Relaxed structures from a DFT study of an O vacancy near the interface of monoclinic HfO2(001) on amorphous SiO2

They can include metastable forms and reference structures, such as a clean host or a free molecule. Learned potentials proposed many of the starting structures, and made any amorphous part.

A periodic cell (Hf100O355Si78, charge +1, net moment 1 μB), relaxed in HSE06:
533
Lattice="11.5873 11.5557 0 -11.3424 11.5557 0 0 0 26.6217" pbc="T T T"
O -0.968 1.831 0.109
O 0.527 4.082 0.055
O 2.877 8.645 0.085
O -3.524 8.84 0.107
O 7.942 8.84 0.106
O -8.013 11.326 0.097
O 3.455 11.327 0.096
O -0.844 13.389 0.108
O 0.654 15.638 0.054
O 3.003 20.201 0.092
O 1.18 6.739 0.212
O 1.307 18.293 0.217
O -5.191 15.708 0.312
O 6.274 15.709 0.317
O -1.83 5.298 0.53
O 0.59 9.311 0.506
O -8.561 13.855 0.516
O 2.906 13.856 0.518
O -1.704 16.851 0.53
O 0.714 20.863 0.511
O -3.888 11.816 0.623
O 7.58 11.82 0.62
Hf -5.777 11.406 0.673
Hf 5.691 11.408 0.67
O -6.007 7.018 0.759
O 5.455 7.022 0.754
Hf 3.546 6.785 0.94
Hf 3.671 18.34 0.944
Hf -1.465 9.018 0.97
Hf -1.342 20.572 0.97
Hf 0.784 2.235 1.221
Hf 0.908 13.79 1.222
Hf -3.588 16.046 1.246
Hf -3.71 4.491 1.252
Hf -2.22 12.349 1.405
Hf 9.246 12.349 1.406
Hf 4.844 14.75 1.393
Hf -6.622 14.751 1.389
Hf 2.405 10.1 1.548
Hf 0.127 5.59 1.583
Hf -9.061 10.1 1.552
Hf 0.251 17.144 1.584
Hf -4.644 7.997 1.676
Hf 6.82 7.998 1.672
O 3.613 4.908 1.763
O -10.149 11.873 1.783
O 1.319 11.874 1.785
O -3.034 14.245 1.817
O 8.431 14.245 1.821
O 3.737 16.463 1.768
O -5.616 9.733 1.89
O 5.85 9.736 1.887
O -0.837 7.357 2.01
O -0.713 18.911 2.008
O -1.34 10.695 2.4
O 10.125 10.695 2.401
O -5.875 13.01 2.368
O 5.59 13.009 2.369
O 0.905 3.779 2.544
O -3.722 6.17 2.468
O 1.028 15.333 2.546
O -3.601 17.727 2.461
O -8.184 8.357 2.569
O 3.281 8.359 2.565
O -0.644 1.749 2.742
O -2.85 8.671 2.721
O 8.615 8.671 2.72
O -0.52 13.303 2.742
O 1.67 6.272 2.828
O -7.614 10.963 2.79
O 3.849 10.963 2.792
O -5.041 15.579 2.828
O 6.424 15.578 2.834
O 1.791 17.826 2.832
O -1.142 5.118 3.231
O -7.804 14.411 3.229
O 3.658 14.407 3.233
O -1.018 16.673 3.231
O 1.241 9.736 3.265
O -3.202 12.115 3.284
O 8.263 12.115 3.286
O 1.367 21.294 3.272
O -5.58 7.581 3.493
O 5.885 7.583 3.488
Hf 2.618 4.62 3.693
Hf -1.974 6.969 3.707
Hf -6.633 9.348 3.745
Hf 4.834 9.35 3.742
Hf -11.13 11.557 3.652
Hf 0.335 11.555 3.65
Hf -4.202 13.847 3.684
Hf 7.264 13.847 3.688
Hf 2.74 16.175 3.696
Hf -1.849 18.526 3.706
Hf -7.375 12.611 4.029
Hf 4.09 12.609 4.032
Hf 1.766 7.934 4.125
Hf -2.803 10.303 4.095
Hf 8.665 10.303 4.095
Hf 1.887 19.489 4.129
Hf -0.61 3.355 4.155
Hf -5.154 5.692 4.176
Hf -0.486 14.91 4.154
Hf -5.029 17.248 4.169
O -9.409 12.347 4.416
O 2.057 12.335 4.427
O -2.613 3.041 4.514
O 4.319 5.391 4.483
O -4.814 10.031 4.461
O 6.653 10.031 4.461
O -2.489 14.593 4.51
O 4.44 16.944 4.489
O -0.24 7.557 4.571
O -0.12 19.117 4.571
O -0.926 10.555 5.045
O 10.541 10.555 5.049
O -5.485 12.873 5.038
O 5.98 12.871 5.042
O 1.301 3.64 5.104
O -3.254 5.931 5.123
O 1.426 15.191 5.109
O -3.13 17.489 5.115
O -7.826 8.249 5.162
O 3.639 8.251 5.159
O -0.315 1.469 5.34
O -0.19 13.023 5.341
O 2.065 6.078 5.419
O -2.513 8.383 5.374
O -7.09 10.72 5.352
O 4.377 10.718 5.353
O -4.741 15.335 5.386
O 6.72 15.33 5.395
O 2.185 17.631 5.42
O -2.392 19.942 5.375
O 1.361 8.986 5.914
O -3.188 11.302 5.924
O 8.278 11.304 5.924
O -7.75 13.604 5.904
O 3.717 13.601 5.912
O 1.483 20.529 5.922
O -0.97 4.386 5.962
O 5.955 6.6 6.048
O -0.847 15.942 5.958
O -5.513 6.59 6.056
Hf 1.592 1.74 6.282
Hf -2.987 4.057 6.345
Hf -0.613 8.619 6.335
Hf -5.186 10.962 6.292
Hf 6.283 10.967 6.288
Hf 1.716 13.294 6.284
Hf -2.863 15.613 6.337
Hf -0.491 20.18 6.34
Hf 3.93 6.358 6.369
Hf 4.047 17.913 6.376
Hf -8.362 9.657 6.743
Hf 3.106 9.654 6.739
Hf -1.444 11.976 6.704
Hf 10.024 11.977 6.71
Hf -6.028 14.308 6.713
Hf 5.439 14.305 6.724
Hf 0.769 5.066 6.784
Hf -3.769 7.348 6.79
Hf 0.892 16.623 6.786
Hf -3.644 18.906 6.782
O -9.332 11.447 7.046
O 4.363 4.536 7.144
O -4.751 9.124 7.105
O 6.715 9.129 7.107
O 2.158 11.455 7.075
O -2.37 13.795 7.137
O 9.088 13.794 7.139
O -0.147 6.859 7.242
O 4.477 16.079 7.152
O -0.032 18.413 7.24
O -0.587 10.28 7.64
O -0.47 21.838 7.647
O 1.651 3.361 7.715
O -5.136 12.608 7.661
O 6.323 12.604 7.667
O 1.768 14.911 7.725
O -2.893 5.655 7.778
O -7.471 7.96 7.766
O 3.999 7.961 7.77
O -2.779 17.217 7.762
O -6.681 10.52 7.934
O 4.781 10.519 7.936
O 0.102 1.293 7.951
O 2.45 5.927 8.045
O -2.112 8.189 8.032
O 0.226 12.838 7.951
O -4.321 15.181 7.988
O 7.138 15.18 7.997
O 2.566 17.472 8.043
O -1.993 19.75 8.041
O 1.997 9.287 8.504
O -2.519 11.635 8.516
O 8.94 11.638 8.521
O -7.059 13.989 8.543
O 2.126 20.858 8.512
O -0.306 4.71 8.626
O 4.392 13.971 8.57
O -0.191 16.261 8.621
O -4.801 7.035 8.681
O 6.655 7.035 8.68
Hf -5.804 8.804 8.935
Hf 5.67 8.806 8.927
Hf -10.38 11.116 8.875
Hf 1.076 11.095 8.869
Hf -3.438 13.424 8.895
Hf 8.031 13.43 8.901
Hf 3.321 4.205 8.968
Hf 3.439 15.759 8.969
Hf -1.235 6.509 9.066
Hf -1.115 18.069 9.063
Hf -2.099 9.827 9.344
Hf 4.82 12.134 9.29
Hf -6.64 12.152 9.288
Hf 0.159 2.892 9.375
Hf -4.365 5.207 9.435
Hf 2.484 7.548 9.441
Hf 9.374 9.836 9.357
Hf 0.269 14.442 9.364
Hf -4.242 16.758 9.417
Hf 2.599 19.112 9.449
O -4.077 9.531 9.73
O 7.383 9.54 9.738
O 2.825 11.73 9.749
O -8.635 11.814 9.668
O 5.212 16.456 9.846
O -1.829 2.438 9.873
O 0.536 7.113 9.928
O -1.71 13.983 9.878
O -6.246 16.459 9.862
O 0.637 18.661 9.928
O -0.224 10.124 10.192
O -0.097 21.691 10.202
O 2.023 3.177 10.306
O -4.748 12.388 10.257
O 6.688 12.407 10.258
O 2.152 14.661 10.32
O -2.504 5.374 10.407
O -7.056 7.73 10.384
O 4.391 7.777 10.413
O -2.381 16.913 10.369
O 0.465 0.99 10.548
O -6.329 10.217 10.517
O 5.129 10.223 10.507
O 0.579 12.543 10.541
O -4.017 14.849 10.525
O 7.455 14.847 10.533
O 2.838 5.601 10.63
O 2.937 17.123 10.631
O -1.771 7.901 10.733
O -1.666 19.465 10.752
O 2.09 8.922 11.129
O -2.486 10.933 11.138
O 8.954 10.952 11.142
O 4.417 13.086 11.125
O -7.013 13.17 11.074
O 2.225 20.379 11.117
O -0.088 15.418 11.245
O -0.207 3.863 11.26
O -4.757 6.117 11.513
Hf -9.019 12.76 11.526
Hf 2.421 12.785 11.502
O -4.619 17.694 11.522
Hf -2.246 3.62 11.587
Hf 4.725 5.909 11.621
Hf -4.403 10.442 11.606
Hf 7.046 10.471 11.592
Hf -2.133 15.205 11.565
Hf 4.826 17.485 11.607
Hf 0.104 8.232 11.712
Hf 0.231 19.797 11.721
Hf -0.712 11.506 11.816
Hf 10.751 11.528 11.832
Hf -5.194 13.734 11.799
Hf 6.238 13.767 11.798
Hf -7.618 9.457 11.903
Hf 3.838 9.46 11.865
Hf 1.567 4.582 12.025
Hf 1.655 16.145 12.04
O -8.438 11.135 12.345
Hf -3.055 7.014 12.388
O -3.932 8.745 12.377
O 7.463 8.787 12.414
O 5.119 15.438 12.448
Hf -2.947 18.623 12.411
O -6.305 15.403 12.495
O 1.482 6.889 12.557
O 1.585 18.395 12.566
O -0.409 9.833 12.713
O -0.339 21.388 12.707
O 2.563 2.89 12.841
O -1.634 13.133 12.848
O 9.738 13.187 12.797
O 2.658 14.446 12.848
O -4.11 12.205 12.876
O 7.291 12.215 12.895
O -7.468 7.68 12.99
O 4.005 7.752 12.988
O 5.286 10.618 13.018
O -3.659 14.587 13.013
O 7.725 14.614 13.038
O -2.103 4.921 13.098
O -6.002 10.497 13.085
O 1.049 12.073 13.054
O -10.651 12.201 13.146
O -2.011 16.533 13.061
O 3.317 5.408 13.248
O -0.974 7.056 13.172
O -0.857 18.641 13.198
O 3.403 16.914 13.281
Si -7.323 14.647 13.542
Si 4.103 14.749 13.541
O 0.497 4.789 13.647
Si 2.734 6.889 13.574
O -6.541 13.144 13.602
Si -3.049 13.219 13.645
O 4.929 13.249 13.608
Si 8.354 13.247 13.647
Si 2.834 18.414 13.592
O 0.564 16.325 13.651
Si -0.866 5.569 13.941
Si -0.779 17.143 13.942
O 1.713 9.783 14.211
Si -6.297 11.593 14.24
Si 5.142 11.703 14.22
O 1.721 21.366 14.26
O -3.377 6.916 14.367
Si 0.881 11.213 14.42
O -3.263 18.505 14.382
Si -10.635 11.275 14.463
O -0.648 10.994 14.959
O 3.841 11.24 15.002
O -7.439 15.075 15.047
O 2.343 7.377 15.067
O -7.533 11.042 15.074
O 10.791 11.019 15.058
O 4.003 15.107 15.068
O 2.414 18.949 15.058
O -3.129 13.22 15.265
O 8.301 13.219 15.267
O -5.189 11.792 15.383
O 6.238 11.787 15.383
O -1.031 5.371 15.54
Si 1.702 8.791 15.523
O -2.432 9.076 15.543
O -0.967 16.919 15.535
Si 1.732 20.346 15.533
O 8.964 9.123 15.58
O 1.565 11.905 15.733
O -9.819 11.951 15.708
Si -3.207 7.65 15.774
Si -3.106 19.229 15.797
O 0.158 8.697 15.952
Si -1.062 9.783 15.977
O 0.189 20.203 15.963
Si -0.983 21.336 16.022
Si -4.441 12.936 16.228
Si 6.997 12.93 16.236
Si -8.559 11.112 16.302
Si 2.898 11.168 16.297
O -4.658 7.88 16.419
O 6.777 7.857 16.436
O -5.333 14.289 16.413
O 6.105 14.282 16.425
Si -6.727 15.129 16.484
Si 4.73 15.152 16.497
O 2.573 9.603 16.629
O -9.005 9.584 16.67
O 4.785 5.146 16.784
O 4.924 16.722 16.788
O -2.419 6.868 16.981
O -2.293 18.455 16.993
Si -1.188 5.832 17.08
Si -1.084 17.391 17.076
O 10.253 10.339 17.515
O -1.191 10.381 17.453
O -7.798 14.503 17.503
O 3.655 14.55 17.526
O 0.299 18.086 17.543
O 0.167 6.566 17.571
O -6.866 7.714 17.644
O -7.929 11.861 17.568
O 3.528 11.913 17.559
O 4.581 7.695 17.664
O -4.13 12.34 17.693
O 7.313 12.323 17.693
Si -5.361 8.325 17.785
Si 6.084 8.31 17.804
Si 4.21 6.135 17.936
O -5.142 9.911 17.873
O 6.312 9.897 17.891
Si 4.341 17.716 17.934
O 2.631 5.979 18.121
O 2.763 17.56 18.123
O -1.421 4.667 18.221
O -1.326 16.236 18.226
Si -8.252 13.233 18.374
Si 3.204 13.275 18.388
O 1.518 1.702 18.705
Si -4.414 11.086 18.71
Si 7.032 11.08 18.725
O 1.632 13.289 18.71
Si 1.218 6.369 18.776
Si 1.334 17.918 18.764
Si -1.371 10.598 19.033
Si 10.073 10.598 19.083
O -4.796 7.702 19.185
O 6.658 7.688 19.198
O 4.984 5.651 19.265
O -2.967 10.683 19.333
O 5.109 17.233 19.266
O 8.474 10.699 19.372
O -0.585 11.94 19.438
O 10.869 11.943 19.461
O 1.365 7.724 19.623
O 1.441 19.274 19.613
Si -0.735 4.38 19.697
O 0.664 5.195 19.733
O -7.342 13.271 19.687
O 4.112 13.293 19.7
Si -0.626 15.94 19.692
O 0.785 16.734 19.716
Si 0.405 1.468 19.861
O -0.682 9.385 19.859
O -5.477 11.39 19.882
O 5.955 11.393 19.881
Si 0.514 13.035 19.859
O -0.589 20.951 19.93
O -0.413 2.84 20.009
O -0.323 14.395 20.003
Si -5.31 6.446 20.06
Si 6.146 6.425 20.065
O -4.074 5.461 20.325
O -3.957 17.003 20.33
Si 0.747 8.926 20.478
O -9.634 10.117 20.454
O 1.835 10.135 20.451
Si 0.855 20.472 20.495
Si -6.501 12.335 20.689
Si 4.951 12.35 20.697
O -1.664 4.862 20.931
O -1.541 16.427 20.936
O -10.136 12.548 21.207
O 1.313 12.561 21.207
O -5.988 6.836 21.488
O 5.466 6.822 21.489
O -7.644 11.532 21.548
O -5.5 13.27 21.526
O 5.967 13.278 21.523
Si -3.13 5.016 21.556
Si -9.248 11.225 21.585
Si 2.205 11.242 21.588
O 3.807 11.557 21.562
Si -3.009 16.566 21.561
O 0.543 8.494 22.031
O -6.107 15.751 21.993
O 5.357 15.761 21.987
O 0.683 20.027 22.047
O -3.584 15.146 22.155
O 7.878 15.155 22.151
Si -5.085 14.556 22.381
Si 6.378 14.566 22.379
Si 5.036 5.698 22.57
Si 5.162 17.265 22.565
O -3.163 6.192 22.693
O -3.047 17.742 22.698
O -9.731 10.594 23.02
O 1.719 10.605 23.019
O 3.541 5.818 23.104
O 3.669 17.386 23.103
Si 0.746 9.331 23.398
Si 0.882 20.879 23.405
O -5.461 5.842 23.855
O -0.687 9.81 23.947
O -5.278 14.033 23.911
O 6.185 14.04 23.908
O -5.344 17.393 23.861
O -0.552 21.364 23.949
Si -4.067 6.609 23.988
Si -3.95 18.16 23.993
O -4.342 8.171 24.252
O 7.119 8.167 24.254
O 10.262 12.248 24.333
O -1.203 12.252 24.334
O -0.23 2.978 24.421
O 1.704 4.671 24.362
O -0.098 14.534 24.42
O 1.829 16.238 24.36
O -3.181 10.412 24.495
O 8.291 10.403 24.49
Si 3.214 5.167 24.557
O 1.331 8.404 24.587
O -7.809 12.982 24.592
O 3.656 12.987 24.592
Si 3.34 16.731 24.555
O 1.463 19.954 24.596
O -0.757 5.493 24.762
Si -1.654 10.762 24.799
Si 9.817 10.757 24.798
O -0.636 17.046 24.762
Si -6.534 13.984 24.902
Si 4.93 13.99 24.901
O -7.207 15.439 24.934
O 4.258 15.445 24.931
Si 0.329 4.352 25.066
Si 0.456 15.91 25.066
Si -0.369 1.606 25.21
Si -0.244 13.164 25.211
O -3.319 6.029 25.307
Si -4.186 9.414 25.292
Si 7.282 9.412 25.29
O -3.198 17.582 25.312
O 3.443 6.212 25.707
O -5.516 10.197 25.716
O 5.954 10.2 25.712
O -10.21 12.633 25.682
O 1.256 12.632 25.685
O 3.571 17.772 25.709
Si -1.781 6.208 25.778
Si -1.658 17.762 25.779
O -1.32 7.713 26.014
Si -8.574 12.651 25.983
Si 2.893 12.653 25.984
O -1.197 19.266 26.015
Si 1.379 8.217 26.185
Si 1.506 19.77 26.193
O -1.492 10.76 26.417
O 9.976 10.757 26.417
O -6.135 13.383 26.374
O 5.331 13.386 26.373
